Relaxed point defects in CrTi2N3 (I4/mmm)

Each is one defect in a periodic cell, named by the atoms that it adds and removes. Nearby atoms may have rearranged, and its site needn't be the most stable one. Unless it was free, the lattice is the bulk crystal's, which may come from another functional.

One interstitial H atom (Cr8HN24Ti16, net moment 0.2 μB), relaxed in r2SCAN with the lattice free:
49
Lattice="-1.5022 4.4828 6.2974 -1.5022 4.4828 -6.2974 -2.9845 -14.9361 0" pbc="T T T"
N -4.465 -10.468 -4.218
N -4.474 -7.48 -4.209
Ti -2.964 -5.985 -4.226
Ti -2.997 -2.984 -4.216
Ti -2.992 0.015 -4.212
N -1.479 1.481 -4.202
Ti -1.479 -1.528 -2.166
Ti -4.463 -10.463 -2.067
N -2.975 -8.967 -2.07
Ti -4.488 -7.47 -2.063
N -2.985 -5.968 -2.079
Ti -4.472 -4.475 -2.077
N -2.982 -2.99 -2.076
N -2.985 -0.013 -2.059
N -2.982 2.978 -2.052
Ti -1.473 1.452 -2.048
Cr -2.989 -11.956 0.007
N -4.455 -10.471 0.007
Cr -2.983 -8.967 0.007
N -4.456 -7.475 0.007
N -1.547 -7.401 0.007
Cr -2.98 -5.954 0.007
Cr -5.797 -5.904 0.007
N -1.475 -4.475 0.007
N -4.465 -4.435 0.007
Cr -2.993 -2.984 0.007
N -1.438 -1.671 0.007
N -4.499 -1.502 0.007
H -1.523 -0.646 0.007
Cr -3.19 0.115 0.007
N -1.483 1.459 0.007
Cr -2.988 2.982 0.007
Cr -2.927 5.938 0.007
Ti -4.463 -10.464 2.082
N -2.975 -8.967 2.085
Ti -4.488 -7.47 2.078
N -2.985 -5.968 2.094
Ti -4.472 -4.475 2.092
N -2.982 -2.99 2.091
N -2.985 -0.013 2.074
Ti -1.473 1.452 2.063
N -2.982 2.978 2.067
Ti -1.479 -1.528 2.181
N -4.465 -10.468 4.233
N -4.474 -7.48 4.224
Ti -2.964 -5.985 4.241
Ti -2.997 -2.984 4.231
Ti -2.992 0.015 4.227
N -1.479 1.481 4.216
